Relaxed structures from a DFT study of these cases:
- a single Ru adatom on α-cristobalite SiO2(101) with 4.9 single silanols per nm²
- a 2-atom Ru cluster on α-cristobalite SiO2(101) with 4.9 single silanols per nm²
- a 3-atom Ru cluster on α-cristobalite SiO2(101) with 4.9 single silanols per nm²
- a 4-atom Ru cluster on α-cristobalite SiO2(101) with 4.9 single silanols per nm²
- a 5-atom Ru cluster on α-cristobalite SiO2(101) with 4.9 single silanols per nm²
- a 6-atom Ru cluster on α-cristobalite SiO2(101) with 4.9 single silanols per nm²

They can include metastable forms and reference structures, such as a clean host or a free molecule. Learned potentials proposed many of the starting structures, and made any amorphous part.

A slab (H16O64Ru3Si32, net moment 6 μB), relaxed in r2SCAN+rVV10 with the first 40 atoms held:
115
Lattice="12.8567 0 0 -2.0524 12.6918 0 0 0 26.8" pbc="T T F"
H 7.08 2.814 2
H 3.353 5.987 2
H -0.375 9.16 2
H 8.755 12.333 2
H 1.73 0.184 2.474
H 10.859 3.357 2.474
H 7.132 6.53 2.474
H 3.405 9.703 2.474
O 5.86 1.102 3.332
O 2.133 4.275 3.332
O 11.262 7.448 3.332
O 7.535 10.621 3.332
Si 6.589 2.542 3.355
Si 2.862 5.715 3.355
Si -0.866 8.888 3.355
Si 8.264 12.061 3.355
Si 2.254 0.294 3.843
O 9.267 0.518 3.774
Si 11.383 3.467 3.843
O 5.539 3.691 3.774
Si 7.656 6.64 3.843
O 1.812 6.864 3.774
Si 3.929 9.813 3.843
O 10.941 10.037 3.774
O 0 2.816 3.898
O 9.129 5.989 3.898
O 5.402 9.162 3.898
O 1.675 12.335 3.898
Si 5.232 0.017 4.345
O 2.383 1.84 4.29
Si 1.505 3.19 4.345
O 11.512 5.013 4.29
Si 10.634 6.363 4.345
O 7.785 8.186 4.29
Si 6.907 9.536 4.345
O 4.058 11.359 4.29
O 7.806 2.578 4.414
O 4.078 5.75 4.414
O 0.351 8.923 4.414
O 9.48 12.096 4.414
Si 9.108 1.721 4.848
Si 5.377 4.886 4.846
O 10.407 2.681 4.862
O 6.674 5.851 4.867
Si 1.652 8.068 4.856
O 2.958 9.018 4.867
Si 10.775 11.237 4.853
O -0.773 12.187 4.867
O 5.272 0.643 5.829
O 1.543 3.84 5.82
O 10.678 7.016 5.819
O 6.868 10.169 5.836
O 8.948 1.142 6.341
O 5.186 4.246 6.317
O 10.525 10.671 6.345
O 1.482 7.52 6.374
O 0.141 2.137 7.232
O 9.165 5.388 7.203
Si 4.634 0.399 7.289
Si 0.894 3.569 7.268
Si 9.993 6.776 7.253
Si 6.269 10.015 7.328
O 1.815 11.661 7.276
O 5.469 8.595 7.402
O 3.583 1.597 7.591
O -0.144 4.761 7.609
O 8.997 7.997 7.588
O 5.295 11.227 7.728
Si 5.688 4.468 7.837
Si 9.449 1.408 7.859
Si 1.923 7.706 7.921
Si 11.078 10.846 7.857
O -0.304 10.208 7.951
O 10.907 0.763 8.113
O 7.166 3.883 8.091
O 5.798 6.06 8.109
O 9.613 2.989 8.167
O 3.401 7.093 8.197
Si 8.704 4.309 8.328
O -1.638 12.404 8.265
O 5.776 0.48 8.42
Si 12.458 1.104 8.369
O 2.059 3.603 8.392
O 11.148 6.747 8.39
Si 4.969 7.407 8.359
O 2.037 9.251 8.382
O 7.492 10.014 8.383
Si 1.194 10.642 8.376
Si 3.372 2.718 8.741
Si 8.772 9.108 8.746
O 8.376 0.733 8.834
O 4.643 3.724 8.822
Si -0.39 5.883 8.751
O 0.881 6.885 8.848
O 10.08 10.053 8.86
Si 5.08 12.385 8.874
O -0.171 1.796 9.829
O 8.901 4.978 9.802
O 1.218 11.382 9.82
O 5.218 7.818 9.947
O 8.355 8.362 10.138
H 0.727 1.733 10.182
O 3.037 1.995 10.16
H 9.788 4.901 10.177
O -0.729 5.163 10.171
H 6.131 8.008 10.223
H 3.374 1.098 10.279
H -0.379 4.276 10.311
H 8.787 7.525 10.341
O 4.953 11.835 10.356
H 1.815 10.987 10.505
Ru 3.643 8.347 11.435
Ru 3.955 10.615 11.501
H 4.512 7.953 12.687
Ru 2.318 9.644 12.866

A slab (H16O64Ru3Si32, net moment 6 μB), relaxed in r2SCAN+rVV10 with the first 40 atoms held:
115
Lattice="12.8567 0 0 -2.0524 12.6918 0 0 0 26.8" pbc="T T F"
H 7.08 2.814 2
H 3.353 5.987 2
H -0.375 9.16 2
H 8.755 12.333 2
H 1.73 0.184 2.474
H 10.859 3.357 2.474
H 7.132 6.53 2.474
H 3.405 9.703 2.474
O 5.86 1.102 3.332
O 2.133 4.275 3.332
O 11.262 7.448 3.332
O 7.535 10.621 3.332
Si 6.589 2.542 3.355
Si 2.862 5.715 3.355
Si -0.866 8.888 3.355
Si 8.264 12.061 3.355
Si 2.254 0.294 3.843
O 9.267 0.518 3.774
Si 11.383 3.467 3.843
O 5.539 3.691 3.774
Si 7.656 6.64 3.843
O 1.812 6.864 3.774
Si 3.929 9.813 3.843
O 10.941 10.037 3.774
O 0 2.816 3.898
O 9.129 5.989 3.898
O 5.402 9.162 3.898
O 1.675 12.335 3.898
Si 5.232 0.017 4.345
O 2.383 1.84 4.29
Si 1.505 3.19 4.345
O 11.512 5.013 4.29
Si 10.634 6.363 4.345
O 7.785 8.186 4.29
Si 6.907 9.536 4.345
O 4.058 11.359 4.29
O 7.806 2.578 4.414
O 4.078 5.75 4.414
O 0.351 8.923 4.414
O 9.48 12.096 4.414
Si 9.098 1.719 4.849
Si 5.374 4.893 4.843
Si 1.652 8.066 4.849
O 10.412 2.662 4.869
O 6.681 5.842 4.867
O 2.953 9.024 4.862
Si 10.779 11.238 4.862
O -0.773 12.192 4.864
O 5.261 0.663 5.826
O 1.508 3.821 5.825
O 10.729 6.963 5.845
O 6.947 10.165 5.827
O 8.824 1.156 6.337
O 5.125 4.319 6.333
O 1.485 7.487 6.344
O 10.597 10.698 6.379
O 9.399 5.199 7.226
O 5.553 8.415 7.21
O 1.849 11.607 7.219
Si 4.67 0.334 7.283
O 0.276 2.044 7.331
Si 0.943 3.522 7.301
Si 10.145 6.639 7.318
Si 6.327 9.838 7.273
O 9.06 7.799 7.65
O 3.625 1.483 7.732
O -0.115 4.641 7.737
O 5.286 11.003 7.669
O 10.896 0.663 7.844
Si 9.406 1.276 7.84
Si 5.735 4.48 7.819
O 7.206 3.845 7.869
Si 1.977 7.669 7.87
Si 11.087 10.821 7.922
O 3.455 7.042 8.109
O -0.269 10.254 8.093
O 9.522 2.81 8.34
O 2.205 3.595 8.317
Si 8.709 4.214 8.314
O 5.844 6.023 8.272
O 2.114 9.227 8.286
O 5.857 0.36 8.377
Si 12.372 1.047 8.361
Si 5.007 7.401 8.355
O 7.51 9.825 8.372
Si 1.277 10.602 8.363
O -1.707 12.357 8.435
O 11.261 6.658 8.486
Si 3.477 2.72 8.746
O 8.45 0.425 8.833
O 4.778 3.655 8.834
O 0.926 6.891 8.812
Si 8.817 8.947 8.76
O 10.085 9.948 8.844
Si 5.094 12.165 8.776
Si -0.405 5.636 9.02
H 11.411 3.628 9.706
O 12.171 1.778 9.8
O 8.695 4.935 9.774
O 5.212 8.09 9.82
O 1.474 11.322 9.817
O 11.345 4.569 9.959
H 9.607 4.904 10.13
H 6.11 8.046 10.174
O 8.451 8.245 10.185
H 2.368 11.27 10.181
O 4.716 11.506 10.216
O 3.163 2.151 10.272
H 8.669 7.307 10.253
H 3.24 1.198 10.413
H 0.046 2.077 10.382
H 5.087 10.64 10.413
Ru 1.285 5.762 10.598
Ru 1.772 3.566 11.477
Ru -0.255 4.596 11.881

A slab (H16O64Ru3Si32, net moment 8 μB), relaxed in r2SCAN+rVV10 with the first 40 atoms held:
115
Lattice="12.8567 0 0 -2.0524 12.6918 0 0 0 26.8" pbc="T T F"
H 7.08 2.814 2
H 3.353 5.987 2
H -0.375 9.16 2
H 8.755 12.333 2
H 1.73 0.184 2.474
H 10.859 3.357 2.474
H 7.132 6.53 2.474
H 3.405 9.703 2.474
O 5.86 1.102 3.332
O 2.133 4.275 3.332
O 11.262 7.448 3.332
O 7.535 10.621 3.332
Si 6.589 2.542 3.355
Si 2.862 5.715 3.355
Si -0.866 8.888 3.355
Si 8.264 12.061 3.355
Si 2.254 0.294 3.843
O 9.267 0.518 3.774
Si 11.383 3.467 3.843
O 5.539 3.691 3.774
Si 7.656 6.64 3.843
O 1.812 6.864 3.774
Si 3.929 9.813 3.843
O 10.941 10.037 3.774
O 0 2.816 3.898
O 9.129 5.989 3.898
O 5.402 9.162 3.898
O 1.675 12.335 3.898
Si 5.232 0.017 4.345
O 2.383 1.84 4.29
Si 1.505 3.19 4.345
O 11.512 5.013 4.29
Si 10.634 6.363 4.345
O 7.785 8.186 4.29
Si 6.907 9.536 4.345
O 4.058 11.359 4.29
O 7.806 2.578 4.414
O 4.078 5.75 4.414
O 0.351 8.923 4.414
O 9.48 12.096 4.414
Si 1.648 8.066 4.846
Si 10.778 11.241 4.84
Si 9.104 1.718 4.855
O 10.407 2.673 4.864
Si 5.377 4.891 4.858
O 6.68 5.848 4.864
O 2.954 9.017 4.867
O -0.773 12.191 4.864
O 5.284 0.65 5.826
O 1.516 3.831 5.829
O 10.653 7.013 5.819
O 6.958 10.147 5.84
O 8.912 1.133 6.347
O 1.429 7.497 6.346
O 10.561 10.65 6.323
O 5.187 4.331 6.361
Si 4.668 0.404 7.291
O 0.152 2.168 7.316
Si 0.927 3.584 7.311
O 9.288 5.3 7.259
Si 10.038 6.73 7.277
O 5.516 8.499 7.287
Si 6.324 9.9 7.299
O 1.854 11.672 7.298
O 3.637 1.595 7.629
O 5.328 11.117 7.644
O -0.079 4.788 7.705
O 8.998 7.911 7.66
Si 1.996 7.698 7.842
Si -1.709 10.86 7.812
Si 9.46 1.309 7.864
Si 5.711 4.505 7.888
O -0.247 10.194 7.927
O 10.933 0.671 8.014
O 7.193 3.891 8.05
O 3.445 7.025 8
O -1.567 12.414 8.204
O 9.577 2.872 8.254
O 5.818 6.063 8.309
O 2.136 9.248 8.273
O 5.846 0.43 8.397
Si 12.456 1.068 8.376
O 2.128 3.612 8.388
Si 8.733 4.241 8.363
O 11.232 6.787 8.36
Si 4.968 7.429 8.38
O 7.488 9.877 8.432
Si 1.254 10.612 8.361
Si 3.419 2.72 8.777
Si -0.328 5.935 8.81
Si 8.856 9.091 8.752
O 10.118 10.094 8.804
Si 5.105 12.251 8.782
O 8.448 0.525 8.852
O 4.703 3.699 8.859
O 0.96 6.959 8.874
O 8.883 4.9 9.842
O 1.377 11.314 9.826
O 12.518 1.628 9.888
O 5.144 8.018 9.878
H 4.94 8.941 10.063
O 3.086 2.001 10.194
O 4.859 11.501 10.204
H 3.311 1.068 10.28
H 0.51 1.896 10.257
H 9.738 4.788 10.274
O -0.575 5.245 10.255
O 8.888 8.477 10.278
H 8.319 7.729 10.491
H 0.982 10.768 10.552
H 3.981 11.602 10.584
Ru 0.581 8.231 10.872
H -0.617 5.894 10.984
Ru 11.09 8.703 11.173
Ru -0.119 9.449 12.733

A slab (H16O64Ru3Si32, net moment 8 μB), relaxed in r2SCAN+rVV10 with the first 40 atoms held:
115
Lattice="12.8567 0 0 -2.0524 12.6918 0 0 0 26.8" pbc="T T F"
H 7.08 2.814 2
H 3.353 5.987 2
H -0.375 9.16 2
H 8.755 12.333 2
H 1.73 0.184 2.474
H 10.859 3.357 2.474
H 7.132 6.53 2.474
H 3.405 9.703 2.474
O 5.86 1.102 3.332
O 2.133 4.275 3.332
O 11.262 7.448 3.332
O 7.535 10.621 3.332
Si 6.589 2.542 3.355
Si 2.862 5.715 3.355
Si -0.866 8.888 3.355
Si 8.264 12.061 3.355
Si 2.254 0.294 3.843
O 9.267 0.518 3.774
Si 11.383 3.467 3.843
O 5.539 3.691 3.774
Si 7.656 6.64 3.843
O 1.812 6.864 3.774
Si 3.929 9.813 3.843
O 10.941 10.037 3.774
O 0 2.816 3.898
O 9.129 5.989 3.898
O 5.402 9.162 3.898
O 1.675 12.335 3.898
Si 5.232 0.017 4.345
O 2.383 1.84 4.29
Si 1.505 3.19 4.345
O 11.512 5.013 4.29
Si 10.634 6.363 4.345
O 7.785 8.186 4.29
Si 6.907 9.536 4.345
O 4.058 11.359 4.29
O 7.806 2.578 4.414
O 4.078 5.75 4.414
O 0.351 8.923 4.414
O 9.48 12.096 4.414
Si 5.377 4.891 4.849
Si 1.651 8.063 4.846
Si 9.107 1.72 4.85
O 10.407 2.679 4.861
O 6.677 5.849 4.863
O 2.953 9.018 4.864
Si 10.777 11.237 4.852
O -0.776 12.191 4.862
O 5.269 0.659 5.823
O 1.53 3.829 5.828
O 10.659 7.008 5.824
O 6.894 10.191 5.82
O 8.938 1.15 6.349
O 5.182 4.308 6.342
O 1.477 7.449 6.335
O 10.564 10.655 6.342
O 9.18 5.385 7.248
Si 4.601 0.469 7.276
O 0.092 2.206 7.295
Si 0.887 3.612 7.287
Si 9.981 6.788 7.266
O 5.478 8.586 7.319
Si 6.261 10.009 7.289
O 1.681 11.798 7.265
O 3.625 1.722 7.575
O -0.101 4.854 7.614
O 8.985 8.009 7.6
O 5.253 11.212 7.646
Si 1.975 7.756 7.842
Si 9.427 1.385 7.876
Si 5.687 4.533 7.863
Si 11.082 10.862 7.864
O -0.309 10.217 8.044
O 10.892 0.759 8.125
O 7.152 3.906 8.089
O 3.424 7.105 8.134
O 2.103 9.337 8.083
O 9.564 2.961 8.219
O 5.825 6.113 8.183
O -1.639 12.431 8.217
Si 1.218 10.673 8.333
O 5.748 0.462 8.411
Si 12.44 1.114 8.392
O 2.047 3.657 8.414
Si 8.69 4.307 8.36
O 11.147 6.791 8.394
Si 4.977 7.464 8.362
O 7.46 10.025 8.369
Si -0.369 5.973 8.744
Si 8.751 9.137 8.744
O 8.358 0.659 8.833
Si 3.377 2.798 8.758
O 0.885 7.03 8.835
O 10.048 10.095 8.847
Si 5.045 12.341 8.807
O 4.637 3.81 8.855
O 8.868 4.967 9.837
O 1.47 11.308 9.8
O -0.198 1.727 9.88
O 5.198 8.022 9.899
O 8.332 8.422 10.148
H 0.7 1.674 10.23
O 3.039 2.054 10.162
O -0.626 5.325 10.21
H 6.114 8.202 10.173
H 9.7 4.793 10.29
O 4.948 11.711 10.285
H 3.525 1.251 10.38
H 8.798 7.623 10.411
H -0.053 4.613 10.511
H 1.548 10.651 10.538
H 4.16 11.224 10.566
Ru 1.147 8.013 11.035
Ru 3.469 8.627 11.271
Ru 1.853 9.368 12.804

A slab (H16O64Ru3Si32, net moment 6 μB), relaxed in r2SCAN+rVV10 with the first 40 atoms held:
115
Lattice="12.8567 0 0 -2.0524 12.6918 0 0 0 26.8" pbc="T T F"
H 7.08 2.814 2
H 3.353 5.987 2
H -0.375 9.16 2
H 8.755 12.333 2
H 1.73 0.184 2.474
H 10.859 3.357 2.474
H 7.132 6.53 2.474
H 3.405 9.703 2.474
O 5.86 1.102 3.332
O 2.133 4.275 3.332
O 11.262 7.448 3.332
O 7.535 10.621 3.332
Si 6.589 2.542 3.355
Si 2.862 5.715 3.355
Si -0.866 8.888 3.355
Si 8.264 12.061 3.355
Si 2.254 0.294 3.843
O 9.267 0.518 3.774
Si 11.383 3.467 3.843
O 5.539 3.691 3.774
Si 7.656 6.64 3.843
O 1.812 6.864 3.774
Si 3.929 9.813 3.843
O 10.941 10.037 3.774
O 0 2.816 3.898
O 9.129 5.989 3.898
O 5.402 9.162 3.898
O 1.675 12.335 3.898
Si 5.232 0.017 4.345
O 2.383 1.84 4.29
Si 1.505 3.19 4.345
O 11.512 5.013 4.29
Si 10.634 6.363 4.345
O 7.785 8.186 4.29
Si 6.907 9.536 4.345
O 4.058 11.359 4.29
O 7.806 2.578 4.414
O 4.078 5.75 4.414
O 0.351 8.923 4.414
O 9.48 12.096 4.414
Si 9.11 1.722 4.847
Si 5.377 4.886 4.847
O 10.407 2.682 4.86
O 6.674 5.851 4.866
Si 1.651 8.069 4.856
O 2.958 9.016 4.866
Si 10.774 11.237 4.853
O -0.773 12.185 4.866
O 5.274 0.633 5.834
O 1.542 3.839 5.819
O 10.681 7.017 5.816
O 6.868 10.17 5.836
O 8.954 1.146 6.341
O 5.189 4.252 6.32
O 10.52 10.672 6.345
O 1.47 7.528 6.375
O 0.146 2.121 7.223
O 9.164 5.379 7.188
Si 9.992 6.768 7.247
Si 4.634 0.376 7.292
Si 0.893 3.556 7.263
Si 6.268 10.004 7.326
O 1.82 11.634 7.268
O 5.467 8.582 7.38
O 3.581 1.573 7.594
O -0.151 4.741 7.607
O 8.992 7.984 7.582
O 5.294 11.212 7.736
Si 5.681 4.464 7.845
Si 9.446 1.411 7.861
Si 1.907 7.698 7.923
Si 11.066 10.839 7.861
O -0.314 10.204 7.951
O 10.904 0.771 8.126
O 7.163 3.89 8.103
O 5.782 6.055 8.133
O 9.605 2.991 8.177
O 3.39 7.089 8.182
Si 8.702 4.316 8.326
Si 4.956 7.408 8.35
O -1.653 12.394 8.279
O 5.767 0.45 8.433
Si 12.457 1.102 8.371
O 2.06 3.591 8.382
O 11.144 6.734 8.384
O 2.018 9.238 8.409
O 7.486 9.995 8.384
Si 1.182 10.636 8.379
Si 3.367 2.699 8.737
Si -0.399 5.863 8.748
Si 8.765 9.088 8.746
O 8.367 0.734 8.826
O 4.64 3.704 8.82
O 0.874 6.863 8.846
O 10.07 10.039 8.859
Si 5.084 12.373 8.881
O -0.16 1.811 9.822
O 8.91 5.004 9.791
O 1.188 11.389 9.815
O 5.172 7.853 9.93
O 8.354 8.329 10.133
H 0.747 1.767 10.158
O 3.018 1.979 10.156
H 9.804 4.94 10.153
O -0.746 5.139 10.164
H 6.076 8.044 10.233
H 3.327 1.071 10.266
H -0.425 4.238 10.288
H 8.733 7.457 10.288
O 4.992 11.831 10.37
H 1.877 11.067 10.463
Ru 3.493 8.416 11.294
Ru 3.908 10.661 11.492
H 4.239 7.941 12.598
Ru 2.143 9.7 12.718

A slab (H16O64Ru3Si32, net moment 6 μB), relaxed in PBEsol with the first 40 atoms held:
115
Lattice="12.8567 0 0 -2.0524 12.6918 0 0 0 26.8" pbc="T T F"
H 7.08 2.814 2
H 3.353 5.987 2
H -0.375 9.16 2
H 8.755 12.333 2
H 1.73 0.184 2.474
H 10.859 3.357 2.474
H 7.132 6.53 2.474
H 3.405 9.703 2.474
O 5.86 1.102 3.332
O 2.133 4.275 3.332
O 11.262 7.448 3.332
O 7.535 10.621 3.332
Si 6.589 2.542 3.355
Si 2.862 5.715 3.355
Si -0.866 8.888 3.355
Si 8.264 12.061 3.355
Si 2.254 0.294 3.843
O 9.267 0.518 3.774
Si 11.383 3.467 3.843
O 5.539 3.691 3.774
Si 7.656 6.64 3.843
O 1.812 6.864 3.774
Si 3.929 9.813 3.843
O 10.941 10.037 3.774
O 0 2.816 3.898
O 9.129 5.989 3.898
O 5.402 9.162 3.898
O 1.675 12.335 3.898
Si 5.232 0.017 4.345
O 2.383 1.84 4.29
Si 1.505 3.19 4.345
O 11.512 5.013 4.29
Si 10.634 6.363 4.345
O 7.785 8.186 4.29
Si 6.907 9.536 4.345
O 4.058 11.359 4.29
O 7.806 2.578 4.414
O 4.078 5.75 4.414
O 0.351 8.923 4.414
O 9.48 12.096 4.414
Si 9.1 1.718 4.865
O 10.419 2.662 4.886
Si 5.377 4.894 4.858
O 6.689 5.842 4.883
Si 1.655 8.065 4.864
O 2.959 9.025 4.878
Si 10.78 11.237 4.882
O -0.765 12.191 4.879
O 5.251 0.656 5.84
O 1.497 3.82 5.834
O 6.962 10.173 5.829
O 10.744 6.955 5.856
O 8.812 1.17 6.366
O 5.125 4.343 6.365
O 1.496 7.499 6.376
O 10.598 10.724 6.42
O 9.381 5.179 7.215
O 5.535 8.417 7.194
O 1.806 11.616 7.25
Si 4.651 0.338 7.305
O 0.302 1.998 7.345
Si 0.927 3.497 7.31
Si 10.139 6.619 7.325
Si 6.318 9.842 7.269
O 9.056 7.795 7.637
O 5.267 11.015 7.638
O -0.179 4.586 7.742
O 3.615 1.507 7.751
O 10.87 0.682 7.901
Si 9.372 1.289 7.888
O 7.186 3.869 7.948
Si 5.717 4.515 7.868
Si 1.966 7.685 7.919
Si 11.047 10.838 7.989
O 3.453 7.082 8.2
O -0.302 10.282 8.195
O 2.199 3.641 8.321
O 5.837 6.057 8.34
O 5.836 0.364 8.411
Si 12.346 1.082 8.428
O 9.481 2.818 8.415
Si 8.7 4.244 8.367
Si 5.014 7.453 8.404
O 2.074 9.243 8.357
O 7.494 9.831 8.383
Si 1.252 10.636 8.435
O 11.248 6.627 8.514
O -1.768 12.363 8.551
Si 3.457 2.743 8.773
O 0.922 6.851 8.845
Si 8.784 8.917 8.774
Si 5.069 12.139 8.792
O 8.42 0.415 8.88
O 4.757 3.686 8.889
O 10.054 9.923 8.898
Si -0.446 5.565 9.043
O 12.175 1.894 9.835
O 8.757 5.022 9.804
O 5.286 8.203 9.838
H 11.458 3.597 9.899
O 1.503 11.373 9.88
O 11.326 4.574 10.06
H 9.706 4.93 10.123
H 6.226 8.165 10.13
H 8.549 7.193 10.17
O 8.354 8.157 10.164
H 2.436 11.343 10.183
O 4.675 11.406 10.203
O 3.112 2.169 10.303
H 0.116 2.329 10.316
H 4.947 10.468 10.275
H 3.151 1.196 10.415
Ru 1.299 5.685 10.553
Ru 1.613 3.501 11.387
Ru -0.202 4.775 12.071

A slab (H16O64Ru3Si32, net moment 6 μB), relaxed in rev-vdW-DF2 with the first 40 atoms held:
115
Lattice="12.8567 0 0 -2.0524 12.6918 0 0 0 26.8" pbc="T T F"
H 7.08 2.814 2
H 3.353 5.987 2
H -0.375 9.16 2
H 8.755 12.333 2
H 1.73 0.184 2.474
H 10.859 3.357 2.474
H 7.132 6.53 2.474
H 3.405 9.703 2.474
O 5.86 1.102 3.332
O 2.133 4.275 3.332
O 11.262 7.448 3.332
O 7.535 10.621 3.332
Si 6.589 2.542 3.355
Si 2.862 5.715 3.355
Si -0.866 8.888 3.355
Si 8.264 12.061 3.355
Si 2.254 0.294 3.843
O 9.267 0.518 3.774
Si 11.383 3.467 3.843
O 5.539 3.691 3.774
Si 7.656 6.64 3.843
O 1.812 6.864 3.774
Si 3.929 9.813 3.843
O 10.941 10.037 3.774
O 0 2.816 3.898
O 9.129 5.989 3.898
O 5.402 9.162 3.898
O 1.675 12.335 3.898
Si 5.232 0.017 4.345
O 2.383 1.84 4.29
Si 1.505 3.19 4.345
O 11.512 5.013 4.29
Si 10.634 6.363 4.345
O 7.785 8.186 4.29
Si 6.907 9.536 4.345
O 4.058 11.359 4.29
O 7.806 2.578 4.414
O 4.078 5.75 4.414
O 0.351 8.923 4.414
O 9.48 12.096 4.414
Si 9.101 1.714 4.874
O 10.42 2.664 4.895
Si 5.374 4.891 4.862
O 6.69 5.841 4.894
Si 1.651 8.062 4.872
O 2.961 9.022 4.889
Si 10.779 11.234 4.884
O -0.765 12.192 4.891
O 5.265 0.669 5.835
O 1.51 3.819 5.84
O 6.956 10.187 5.829
O 10.726 6.978 5.85
O 8.837 1.14 6.373
O 5.1 4.323 6.362
O 1.465 7.487 6.382
O 10.581 10.689 6.41
O 5.562 8.417 7.209
O 1.802 11.618 7.23
Si 4.638 0.349 7.289
Si 0.914 3.539 7.318
O 9.39 5.209 7.262
Si 10.127 6.665 7.329
Si 6.314 9.862 7.276
O 0.256 2.049 7.378
O 9.027 7.834 7.639
O 5.238 11.021 7.647
O 3.581 1.52 7.7
O -0.152 4.673 7.724
Si 9.387 1.274 7.903
O 7.199 3.827 7.883
Si 5.73 4.484 7.854
Si 1.984 7.674 7.913
O 10.883 0.648 7.964
Si 11.072 10.814 7.966
O 3.469 7.035 8.125
O -0.284 10.214 8.142
O 5.868 6.031 8.322
O 2.132 9.243 8.331
O 5.808 0.382 8.417
Si 12.376 1.054 8.445
O 9.501 2.81 8.404
O 2.175 3.649 8.364
Si 8.697 4.226 8.37
Si 5.023 7.417 8.384
O 7.486 9.878 8.401
Si 1.261 10.61 8.402
O 11.255 6.721 8.502
O -1.685 12.357 8.481
Si 3.451 2.734 8.756
Si 8.778 8.957 8.788
Si 5.045 12.155 8.8
O 8.408 0.417 8.89
O 4.763 3.662 8.885
O 0.954 6.887 8.897
O 10.062 9.952 8.91
Si -0.517 5.589 9.058
O 8.626 4.976 9.827
O 5.226 8.143 9.847
O 12.249 1.767 9.917
O 11.225 4.661 9.948
O 1.458 11.357 9.858
H 11.53 3.755 10.162
H 9.548 4.941 10.2
H 8.554 7.248 10.22
H 6.143 8.106 10.193
O 8.37 8.209 10.194
H 2.371 11.321 10.209
O 4.646 11.435 10.221
O 3.116 2.107 10.274
H 4.946 10.514 10.335
H 3.124 1.132 10.358
H 0.18 2.131 10.393
Ru 1.33 5.696 10.541
Ru 1.83 3.579 11.495
Ru 0.551 5.075 12.675

A slab (H16O64Ru3Si32, net moment 6 μB), relaxed in PBEsol with the first 40 atoms held:
115
Lattice="12.8567 0 0 -2.0524 12.6918 0 0 0 26.8" pbc="T T F"
H 7.08 2.814 2
H 3.353 5.987 2
H -0.375 9.16 2
H 8.755 12.333 2
H 1.73 0.184 2.474
H 10.859 3.357 2.474
H 7.132 6.53 2.474
H 3.405 9.703 2.474
O 5.86 1.102 3.332
O 2.133 4.275 3.332
O 11.262 7.448 3.332
O 7.535 10.621 3.332
Si 6.589 2.542 3.355
Si 2.862 5.715 3.355
Si -0.866 8.888 3.355
Si 8.264 12.061 3.355
Si 2.254 0.294 3.843
O 9.267 0.518 3.774
Si 11.383 3.467 3.843
O 5.539 3.691 3.774
Si 7.656 6.64 3.843
O 1.812 6.864 3.774
Si 3.929 9.813 3.843
O 10.941 10.037 3.774
O 0 2.816 3.898
O 9.129 5.989 3.898
O 5.402 9.162 3.898
O 1.675 12.335 3.898
Si 5.232 0.017 4.345
O 2.383 1.84 4.29
Si 1.505 3.19 4.345
O 11.512 5.013 4.29
Si 10.634 6.363 4.345
O 7.785 8.186 4.29
Si 6.907 9.536 4.345
O 4.058 11.359 4.29
O 7.806 2.578 4.414
O 4.078 5.75 4.414
O 0.351 8.923 4.414
O 9.48 12.096 4.414
Si 9.107 1.716 4.87
O 10.413 2.675 4.88
Si 5.381 4.891 4.874
O 6.687 5.85 4.88
Si 1.649 8.066 4.858
O 2.961 9.017 4.884
Si 10.782 11.239 4.853
O -0.767 12.194 4.881
O 5.285 0.636 5.84
O 1.497 3.833 5.842
O 10.648 7.022 5.821
O 6.969 10.137 5.854
O 10.572 10.646 6.344
O 8.922 1.14 6.377
O 5.198 4.349 6.395
O 1.419 7.508 6.37
Si 4.667 0.398 7.313
O 0.132 2.175 7.348
Si 0.918 3.592 7.34
O 9.296 5.295 7.282
Si 10.035 6.736 7.285
O 5.506 8.492 7.305
Si 6.325 9.893 7.316
O 1.84 11.666 7.343
O 3.637 1.602 7.635
O 5.329 11.123 7.646
O 8.978 7.914 7.663
O -0.086 4.797 7.765
Si -1.712 10.864 7.847
Si 9.458 1.314 7.909
Si 5.708 4.52 7.938
Si 1.994 7.701 7.871
O 3.44 7.009 8.022
O -0.252 10.182 7.994
O 10.932 0.671 8.09
O 7.194 3.909 8.124
O -1.554 12.422 8.233
O 9.578 2.877 8.315
O 2.146 9.248 8.336
O 5.844 0.435 8.43
Si 12.463 1.077 8.434
O 2.131 3.624 8.413
Si 8.743 4.26 8.422
O 5.813 6.076 8.391
O 11.24 6.838 8.358
Si 4.954 7.446 8.428
Si 1.252 10.615 8.432
O 7.471 9.868 8.48
Si 3.414 2.712 8.804
Si 8.853 9.083 8.776
O 10.095 10.111 8.838
Si 5.101 12.239 8.809
O 8.444 0.521 8.9
O 4.701 3.696 8.909
Si -0.349 5.961 8.862
O 0.969 6.961 8.927
O 8.925 4.939 9.897
O 5.096 8.066 9.924
O 1.401 11.31 9.906
O 12.573 1.629 9.953
H 4.969 9.024 10.062
O 3.055 1.974 10.215
O 4.839 11.46 10.224
H 3.292 1.03 10.285
H 0.604 1.848 10.291
H 9.825 4.88 10.273
O -0.673 5.322 10.325
O 8.886 8.423 10.305
H 8.336 7.633 10.461
H 1.01 10.716 10.635
H 3.929 11.541 10.562
Ru 0.484 8.274 10.814
H -0.765 6.076 10.978
Ru 10.961 8.535 11.261
Ru -0.338 9.591 12.473
